Relaxed structures from a DFT study of one Rh atom on free-standing graphene with a 21.8° tilt boundary of pentagons and heptagons

They can include metastable forms and reference structures, such as a clean host or a free molecule. Learned potentials proposed many of the starting structures, and made any amorphous part.

A slab (C96Rh, net moment 3 μB), relaxed in r2SCAN+rVV10:
97
Lattice="13.051 0 0 0 19.346 0 0 0 14" pbc="T T F"
C 2.892 0 6.032
C 5.093 0.723 6.038
C 3.744 1.106 6.036
C 3.258 16.967 6.041
C 6.077 17.632 6.047
C 3.744 18.241 6.027
C 5.093 18.624 6.032
C 1.507 0 6.056
C 8.007 0 6.079
C 9.403 0 6.1
C 11.633 0.724 6.127
C 10.26 1.112 6.12
C 0.955 1.389 6.076
C 7.469 1.385 6.075
C 6.077 1.714 6.058
C 12.626 1.727 6.105
C 3.258 2.38 6.057
C 9.774 2.392 6.11
C 1.849 2.525 6.073
C 8.364 2.523 6.09
C 5.605 3.088 6.069
C 12.138 3.089 6.103
C 4.213 3.415 6.071
C 10.737 3.415 6.103
C 1.386 3.87 6.09
C 7.905 3.871 6.088
C 0.001 4.165 6.098
C 6.522 4.164 6.083
C 3.74 4.74 6.089
C 10.266 4.741 6.099
C 2.32 4.941 6.095
C 8.843 4.94 6.097
C 6.058 5.517 6.094
C 12.586 5.518 6.102
C 4.675 5.811 6.097
C 11.202 5.81 6.102
C 1.846 6.266 6.107
C 8.37 6.266 6.103
C 0.452 6.593 6.108
C 6.976 6.593 6.103
C 4.215 7.158 6.108
C 10.742 7.157 6.108
C 2.802 7.299 6.115
C 9.327 7.299 6.111
C 6.502 7.965 6.109
C 13.028 7.965 6.113
C 5.108 8.291 6.109
C 11.634 8.29 6.11
C 2.315 8.57 6.124
C 8.841 8.569 6.117
C 0.963 8.955 6.12
C 7.488 8.954 6.114
C 3.166 9.673 6.121
C 4.554 9.673 6.112
C 9.692 9.673 6.115
C 11.079 9.673 6.11
C 0.963 10.392 6.114
C 7.488 10.392 6.109
C 2.315 10.777 6.114
C 8.841 10.777 6.108
C 5.108 11.056 6.1
C 11.634 11.057 6.101
C 6.502 11.382 6.097
C 13.028 11.382 6.101
C 2.802 12.047 6.097
C 9.327 12.048 6.094
C 4.215 12.189 6.092
C 10.742 12.189 6.092
C 0.452 12.754 6.089
C 6.976 12.754 6.085
C 1.846 13.081 6.086
C 8.37 13.081 6.083
C 4.675 13.536 6.076
C 11.202 13.536 6.082
C 6.058 13.829 6.073
C 12.586 13.828 6.081
C 2.32 14.405 6.072
C 8.843 14.407 6.075
C 3.74 14.606 6.066
C 10.266 14.606 6.077
C 0.001 15.182 6.077
C 6.522 15.182 6.062
C 1.386 15.477 6.069
C 7.905 15.476 6.067
C 4.213 15.932 6.05
C 10.737 15.931 6.082
C 5.605 16.258 6.051
C 12.138 16.258 6.084
C 1.849 16.822 6.056
C 8.364 16.824 6.074
C 9.774 16.954 6.092
C 12.626 17.619 6.093
C 0.955 17.958 6.067
C 7.469 17.961 6.065
C 10.26 18.234 6.111
C 11.633 18.622 6.121
Rh 10.77 19.34 7.973

A slab (C96Rh, net moment 3 μB), relaxed in r2SCAN+rVV10:
97
Lattice="13.051 0 0 0 19.346 0 0 0 14" pbc="T T F"
C 2.321 8.569 5.919
C 8.845 8.572 5.935
C 0.967 8.956 5.925
C 7.491 8.959 5.948
C 3.173 9.673 5.913
C 9.696 9.676 5.93
C 0.968 10.391 5.924
C 2.321 10.777 5.918
C 8.845 10.781 5.949
C 12.588 5.518 6.049
C 4.679 5.811 6.048
C 11.204 5.811 6.039
C 1.849 6.267 6.016
C 8.374 6.266 6.023
C 0.455 6.593 6.007
C 6.98 6.594 6.019
C 4.22 7.158 5.998
C 10.745 7.158 5.992
C 2.806 7.3 5.973
C 9.33 7.301 5.978
C 6.506 7.965 5.983
C 13.032 7.964 5.966
C 5.112 8.291 5.98
C 11.638 8.291 5.97
C 4.559 9.675 5.954
C 11.084 9.676 5.952
C 7.491 10.394 5.957
C 5.113 11.06 5.989
C 11.638 11.058 5.977
C 6.506 11.386 6.001
C 13.032 11.382 5.968
C 2.807 12.046 5.977
C 9.33 12.05 6.006
C 4.22 12.192 6.011
C 10.744 12.193 6.015
C 0.457 12.751 6.007
C 1.849 13.078 6.02
C 12.134 3.09 6.148
C 10.74 3.417 6.14
C 1.386 3.875 6.118
C 7.91 3.872 6.126
C 0.001 4.165 6.102
C 6.526 4.165 6.115
C 3.743 4.742 6.088
C 10.268 4.74 6.082
C 2.321 4.944 6.076
C 8.845 4.942 6.078
C 6.062 5.519 6.062
C 6.98 12.759 6.054
C 8.373 13.086 6.064
C 4.679 13.541 6.081
C 11.202 13.539 6.07
C 6.064 13.834 6.106
C 12.588 13.827 6.06
C 2.325 14.401 6.093
C 8.844 14.409 6.135
C 3.746 14.609 6.133
C 10.266 14.61 6.144
C 0.002 15.171 6.121
C 1.389 15.463 6.142
C 0.952 1.399 6.206
C 7.475 1.392 6.222
C 6.082 1.717 6.217
C 12.607 1.719 6.197
C 3.259 2.384 6.202
C 9.781 2.382 6.197
C 1.847 2.531 6.177
C 8.367 2.525 6.184
C 5.609 3.09 6.163
C 4.215 3.418 6.151
C 6.527 15.188 6.171
C 7.91 15.482 6.186
C 4.219 15.935 6.228
C 10.733 15.934 6.224
C 5.611 16.264 6.227
C 12.132 16.256 6.225
C 8.368 16.831 6.241
C 12.598 17.649 6.249
C 1.513 0.033 6.255
C 2.897 0.013 6.299
C 8.026 0.007 6.267
C 9.412 0.009 6.301
C 5.1 0.725 6.271
C 11.619 0.728 6.253
C 3.747 1.113 6.272
C 10.263 1.113 6.264
C 1.85 16.819 6.281
C 3.27 16.971 6.298
C 9.781 16.974 6.27
C 6.083 17.638 6.263
C 0.952 17.991 6.264
C 7.475 17.965 6.257
C 3.745 18.246 6.317
C 10.262 18.249 6.315
C 5.098 18.633 6.296
C 11.609 18.645 6.287
Rh 0.515 17.055 8.087

A slab (C96Rh, net moment 3 μB), relaxed in r2SCAN+rVV10:
97
Lattice="13.051 0 0 0 19.346 0 0 0 14" pbc="T T F"
C 2.316 8.576 5.848
C 3.168 9.681 5.845
C 10.739 7.162 5.927
C 2.801 7.305 5.918
C 9.325 7.305 5.911
C 6.501 7.97 5.93
C 13.027 7.971 5.9
C 5.107 8.295 5.929
C 11.633 8.296 5.902
C 8.84 8.577 5.858
C 0.963 8.963 5.853
C 7.486 8.964 5.88
C 4.554 9.681 5.897
C 9.691 9.682 5.852
C 11.079 9.682 5.883
C 0.964 10.4 5.857
C 7.487 10.401 5.893
C 2.317 10.787 5.852
C 8.84 10.788 5.881
C 5.109 11.068 5.94
C 11.633 11.067 5.922
C 13.029 11.393 5.915
C 2.802 12.057 5.927
C 10.261 4.744 6.047
C 12.583 5.523 6
C 4.673 5.812 6.032
C 11.198 5.814 5.984
C 1.844 6.271 5.973
C 8.368 6.27 5.978
C 0.45 6.598 5.951
C 6.974 6.596 5.981
C 4.215 7.161 5.955
C 6.501 11.394 5.954
C 9.325 12.058 5.959
C 4.217 12.203 5.968
C 10.74 12.201 5.972
C 0.452 12.762 5.972
C 6.976 12.767 6.025
C 1.846 13.09 5.985
C 8.369 13.093 6.041
C 11.199 13.548 6.048
C 12.584 13.838 6.045
C 12.127 3.098 6.14
C 10.732 3.419 6.132
C 1.381 3.879 6.125
C 7.905 3.874 6.142
C 6.521 4.166 6.14
C 13.047 4.171 6.077
C 3.738 4.743 6.098
C 2.317 4.948 6.067
C 8.84 4.945 6.054
C 6.057 5.52 6.051
C 4.677 13.549 6.054
C 6.06 13.843 6.092
C 2.321 14.414 6.075
C 8.84 14.416 6.143
C 3.74 14.621 6.113
C 10.262 14.617 6.146
C 13.047 15.187 6.12
C 1.387 15.483 6.135
C 12.601 1.734 6.232
C 9.778 2.385 6.242
C 1.841 2.536 6.243
C 8.364 2.527 6.236
C 5.604 3.093 6.24
C 4.209 3.418 6.221
C 6.525 15.198 6.191
C 7.908 15.489 6.224
C 4.214 15.943 6.238
C 12.122 16.247 6.229
C 11.617 0.744 6.346
C 0.943 1.412 6.275
C 7.472 1.393 6.318
C 6.077 1.72 6.336
C 3.254 2.388 6.328
C 10.733 15.938 6.263
C 5.607 16.272 6.273
C 1.86 16.812 6.256
C 8.367 16.837 6.335
C 3.257 16.974 6.336
C 12.602 17.621 6.308
C 0.956 17.961 6.309
C 1.488 0.022 6.414
C 8.025 0.008 6.404
C 10.265 1.118 6.373
C 9.781 16.982 6.4
C 6.075 17.645 6.365
C 7.472 17.972 6.372
C 2.888 0.013 6.522
C 9.416 0.009 6.482
C 5.092 0.732 6.458
C 3.736 1.119 6.488
C 10.261 18.249 6.545
C 3.734 18.252 6.484
C 5.089 18.637 6.459
C 11.634 18.648 6.498
Rh 0.101 18.473 8.155

A slab (C96Rh, net moment 3 μB), relaxed in r2SCAN+rVV10:
97
Lattice="13.051 0 0 0 19.346 0 0 0 14" pbc="T T F"
Rh 0.1 18.462 5.85
C 2.888 0.006 7.482
C 9.416 0.002 7.522
C 5.092 0.725 7.544
C 3.736 1.113 7.514
C 3.734 18.245 7.521
C 10.261 18.243 7.46
C 5.089 18.63 7.545
C 11.634 18.642 7.506
C 1.488 0.016 7.59
C 8.025 0.002 7.598
C 10.265 1.111 7.629
C 9.781 16.976 7.605
C 6.075 17.639 7.639
C 7.472 17.966 7.631
C 11.617 0.738 7.656
C 0.943 1.405 7.727
C 7.472 1.387 7.682
C 6.077 1.713 7.663
C 3.254 2.382 7.672
C 10.733 15.931 7.743
C 5.607 16.265 7.731
C 1.859 16.806 7.749
C 8.367 16.831 7.67
C 3.257 16.968 7.669
C 12.602 17.615 7.698
C 0.956 17.954 7.696
C 12.601 1.727 7.769
C 9.778 2.379 7.757
C 1.841 2.53 7.756
C 8.364 2.521 7.763
C 5.604 3.086 7.758
C 4.209 3.412 7.777
C 6.525 15.191 7.812
C 7.908 15.483 7.78
C 4.214 15.937 7.766
C 12.122 16.24 7.777
C 12.127 3.092 7.858
C 10.732 3.413 7.865
C 1.38 3.873 7.873
C 7.905 3.868 7.855
C 6.521 4.16 7.856
C 13.047 4.165 7.919
C 3.738 4.737 7.897
C 10.261 4.738 7.948
C 2.317 4.942 7.929
C 8.84 4.939 7.941
C 6.057 5.514 7.944
C 4.677 13.543 7.948
C 6.059 13.837 7.91
C 2.321 14.407 7.929
C 8.84 14.41 7.86
C 3.74 14.615 7.89
C 10.262 14.611 7.858
C 13.047 15.181 7.885
C 1.387 15.477 7.87
C 12.583 5.517 7.995
C 4.673 5.806 7.963
C 11.197 5.808 8.011
C 1.844 6.265 8.022
C 8.368 6.263 8.017
C 0.45 6.592 8.044
C 6.974 6.59 8.014
C 4.214 7.155 8.04
C 6.501 11.388 8.045
C 9.325 12.051 8.04
C 4.217 12.196 8.032
C 10.74 12.194 8.028
C 0.452 12.756 8.029
C 6.975 12.76 7.976
C 1.846 13.083 8.016
C 8.369 13.087 7.961
C 11.199 13.542 7.954
C 12.584 13.832 7.958
C 10.739 7.156 8.068
C 2.801 7.299 8.076
C 9.325 7.299 8.083
C 6.501 7.963 8.065
C 13.027 7.965 8.095
C 5.107 8.289 8.066
C 11.633 8.29 8.094
C 2.316 8.569 8.147
C 8.84 8.57 8.136
C 0.963 8.956 8.142
C 7.486 8.957 8.115
C 4.554 9.674 8.099
C 9.691 9.676 8.143
C 11.079 9.676 8.113
C 0.964 10.394 8.14
C 7.486 10.394 8.103
C 2.317 10.781 8.144
C 8.84 10.782 8.116
C 5.109 11.062 8.058
C 11.633 11.061 8.076
C 13.028 11.386 8.084
C 2.802 12.051 8.072
C 3.168 9.675 8.15

A slab (C96Rh, net moment 3 μB), relaxed in r2SCAN+rVV10:
97
Lattice="13.051 0 0 0 19.346 0 0 0 14" pbc="T T F"
Rh 0.096 0.883 5.881
C 11.635 0.706 7.545
C 10.262 1.104 7.5
C 2.89 19.342 7.526
C 8.027 0 7.635
C 9.418 -0.001 7.564
C 5.091 0.718 7.584
C 3.736 1.102 7.562
C 9.782 2.372 7.634
C 3.738 18.236 7.557
C 5.093 18.623 7.585
C 1.49 19.332 7.629
C 0.957 1.393 7.726
C 7.473 1.382 7.662
C 6.077 1.709 7.669
C 12.604 1.733 7.728
C 3.259 2.381 7.698
C 8.369 2.517 7.695
C 3.255 16.967 7.706
C 6.078 17.635 7.697
C 7.474 17.961 7.716
C 10.266 18.237 7.671
C 11.618 18.611 7.696
C 1.861 2.542 7.773
C 5.609 3.083 7.752
C 12.123 3.108 7.798
C 4.216 3.412 7.785
C 10.735 3.417 7.762
C 7.909 3.865 7.794
C 6.526 4.157 7.824
C 4.211 15.936 7.802
C 5.606 16.262 7.785
C 1.842 16.819 7.787
C 8.365 16.827 7.792
C 9.78 16.969 7.791
C 12.603 17.621 7.803
C 0.945 17.943 7.761
C 1.388 3.872 7.884
C 13.048 4.168 7.896
C 3.742 4.734 7.896
C 10.263 4.737 7.865
C 2.322 4.941 7.933
C 8.841 4.938 7.865
C 6.061 5.512 7.91
C 4.678 5.806 7.945
C 6.059 13.834 7.949
C 2.318 14.406 7.94
C 3.739 14.611 7.911
C 6.522 15.188 7.873
C 13.049 15.183 7.938
C 1.382 15.475 7.893
C 7.907 15.48 7.874
C 10.734 15.935 7.89
C 12.129 16.256 7.885
C 12.586 5.517 7.959
C 11.201 5.807 7.952
C 1.847 6.265 8.008
C 8.37 6.262 7.953
C 0.453 6.593 8.019
C 6.977 6.589 7.966
C 4.218 7.153 8.017
C 10.742 7.155 8.015
C 9.327 7.297 8.023
C 6.502 7.961 8.026
C 5.11 8.287 8.039
C 5.109 11.059 8.049
C 6.502 11.384 8.049
C 4.216 12.193 8.03
C 0.451 12.756 8.039
C 6.976 12.758 8.009
C 1.845 13.083 8.019
C 8.37 13.084 8.014
C 4.675 13.541 7.966
C 11.199 13.54 8.014
C 12.584 13.831 8.001
C 8.841 14.409 7.951
C 10.263 14.61 7.961
C 2.804 7.298 8.053
C 13.03 7.963 8.065
C 11.634 8.288 8.058
C 2.318 8.568 8.114
C 8.841 8.567 8.088
C 0.965 8.955 8.112
C 7.488 8.954 8.076
C 3.17 9.674 8.119
C 4.555 9.674 8.076
C 9.693 9.672 8.113
C 11.08 9.672 8.09
C 0.964 10.392 8.115
C 7.487 10.391 8.089
C 2.318 10.778 8.119
C 8.841 10.777 8.109
C 11.634 11.058 8.078
C 13.029 11.383 8.079
C 2.803 12.049 8.062
C 9.326 12.049 8.069
C 10.741 12.191 8.058

A slab (C96Rh, net moment 3 μB), relaxed in r2SCAN+rVV10:
97
Lattice="13.051 0 0 0 19.346 0 0 0 14" pbc="T T F"
Rh 10.782 19.323 6.019
C 1.517 0.001 7.942
C 8.018 0 7.916
C 9.413 0 7.892
C 11.643 0.724 7.86
C 10.27 1.112 7.861
C 0.965 1.389 7.913
C 7.479 1.385 7.912
C 6.088 1.714 7.929
C 12.636 1.727 7.88
C 3.269 2.38 7.926
C 9.785 2.392 7.867
C 1.86 2.525 7.912
C 8.374 2.523 7.89
C 5.616 3.088 7.913
C 12.148 3.089 7.877
C 4.224 3.415 7.911
C 10.747 3.415 7.873
C 1.396 3.87 7.893
C 7.916 3.871 7.892
C 0.011 4.165 7.883
C 6.532 4.164 7.899
C 3.75 4.74 7.895
C 10.276 4.741 7.881
C 2.331 4.941 7.89
C 8.853 4.94 7.884
C 6.069 5.517 7.893
C 12.596 5.518 7.883
C 4.686 5.811 7.892
C 11.212 5.81 7.883
C 1.856 6.266 7.885
C 8.381 6.266 7.886
C 0.462 6.593 7.885
C 6.987 6.593 7.89
C 4.226 7.158 7.891
C 10.752 7.158 7.889
C 2.812 7.299 7.886
C 9.338 7.299 7.888
C 6.512 7.965 7.897
C 13.038 7.965 7.893
C 5.118 8.291 7.9
C 11.644 8.29 7.897
C 2.325 8.57 7.891
C 8.851 8.569 7.896
C 0.973 8.955 7.897
C 7.499 8.955 7.902
C 3.177 9.673 7.905
C 4.564 9.673 7.911
C 9.703 9.673 7.909
C 11.089 9.673 7.911
C 0.973 10.392 7.915
C 7.499 10.392 7.92
C 2.325 10.777 7.92
C 8.851 10.777 7.925
C 5.118 11.056 7.93
C 11.644 11.057 7.928
C 6.512 11.382 7.935
C 13.038 11.382 7.931
C 2.812 12.047 7.94
C 9.338 12.048 7.943
C 4.226 12.189 7.944
C 10.752 12.189 7.943
C 0.462 12.754 7.947
C 10.747 15.931 7.943
C 12.148 16.258 7.939
C 8.374 16.824 7.945
C 9.785 16.954 7.924
C 12.636 17.619 7.919
C 0.965 17.958 7.943
C 7.479 17.962 7.943
C 10.27 18.234 7.892
C 11.643 18.622 7.879
C 2.902 0.001 7.966
C 5.103 0.723 7.954
C 3.755 1.106 7.953
C 6.987 12.754 7.952
C 1.856 13.081 7.952
C 8.38 13.081 7.954
C 4.686 13.536 7.96
C 11.212 13.537 7.953
C 6.069 13.829 7.962
C 12.596 13.828 7.954
C 2.331 14.405 7.964
C 8.853 14.407 7.959
C 3.75 14.607 7.969
C 10.276 14.606 7.956
C 0.011 15.182 7.954
C 6.532 15.183 7.968
C 1.396 15.477 7.961
C 7.916 15.476 7.961
C 4.223 15.932 7.978
C 5.616 16.259 7.974
C 1.86 16.822 7.965
C 3.269 16.968 7.979
C 6.088 17.633 7.966
C 3.755 18.241 7.981
C 5.103 18.625 7.972

A slab (C96), relaxed in r2SCAN+rVV10:
96
Lattice="13.051 0 0 0 19.346 0 0 0 14" pbc="T T F"
C 2.315 8.565 6.805
C 8.84 8.565 6.804
C 0.961 8.952 6.819
C 7.486 8.952 6.817
C 3.166 9.671 6.799
C 4.553 9.671 6.842
C 9.692 9.671 6.795
C 11.078 9.671 6.841
C 0.961 10.389 6.826
C 7.486 10.389 6.82
C 2.315 10.776 6.816
C 8.84 10.776 6.809
C 1.843 6.26 6.931
C 8.369 6.26 6.934
C 0.449 6.587 6.923
C 6.975 6.587 6.923
C 4.214 7.152 6.898
C 10.739 7.152 6.902
C 2.8 7.295 6.872
C 9.325 7.295 6.874
C 6.501 7.96 6.871
C 13.026 7.96 6.872
C 5.107 8.286 6.871
C 11.633 8.286 6.873
C 5.107 11.056 6.88
C 11.633 11.056 6.879
C 6.501 11.382 6.88
C 13.026 11.382 6.882
C 2.8 12.046 6.89
C 9.325 12.046 6.883
C 4.214 12.189 6.916
C 10.739 12.189 6.911
C 0.449 12.754 6.94
C 6.975 12.754 6.936
C 8.369 13.082 6.946
C 6.521 4.158 7.042
C 13.047 4.158 7.044
C 3.738 4.733 7.013
C 10.263 4.734 7.021
C 2.315 4.936 7.002
C 8.841 4.936 7.008
C 6.057 5.512 6.978
C 12.582 5.512 6.98
C 4.673 5.804 6.962
C 11.199 5.804 6.967
C 1.843 13.081 6.952
C 4.673 13.537 6.982
C 11.199 13.537 6.978
C 6.057 13.83 6.995
C 12.582 13.83 6.995
C 2.315 14.405 7.025
C 8.841 14.405 7.018
C 3.738 14.608 7.036
C 10.263 14.608 7.03
C 0.946 1.383 7.144
C 7.471 1.384 7.145
C 6.078 1.709 7.14
C 12.603 1.709 7.145
C 3.253 2.374 7.133
C 9.778 2.374 7.143
C 1.839 2.517 7.114
C 8.364 2.517 7.119
C 5.604 3.082 7.092
C 12.129 3.082 7.098
C 4.21 3.409 7.081
C 10.735 3.41 7.09
C 1.379 3.865 7.055
C 7.905 3.865 7.059
C 6.521 15.184 7.057
C 13.047 15.184 7.058
C 1.379 15.476 7.074
C 7.905 15.476 7.069
C 4.21 15.932 7.101
C 10.735 15.932 7.095
C 5.604 16.259 7.107
C 12.129 16.259 7.105
C 1.839 16.825 7.129
C 8.364 16.824 7.124
C 3.253 16.968 7.15
C 9.778 16.968 7.143
C 6.078 17.632 7.149
C 12.603 17.633 7.149
C 7.471 17.958 7.148
C 9.412 -0.002 7.205
C 5.092 0.716 7.183
C 11.617 0.716 7.19
C 3.738 1.103 7.189
C 10.264 1.104 7.199
C 0.946 17.958 7.151
C 3.738 18.238 7.198
C 10.264 18.239 7.195
C 5.092 18.626 7.188
C 11.617 18.625 7.188
C 1.5 19.344 7.173
C 2.887 19.344 7.202
C 8.025 19.344 7.172
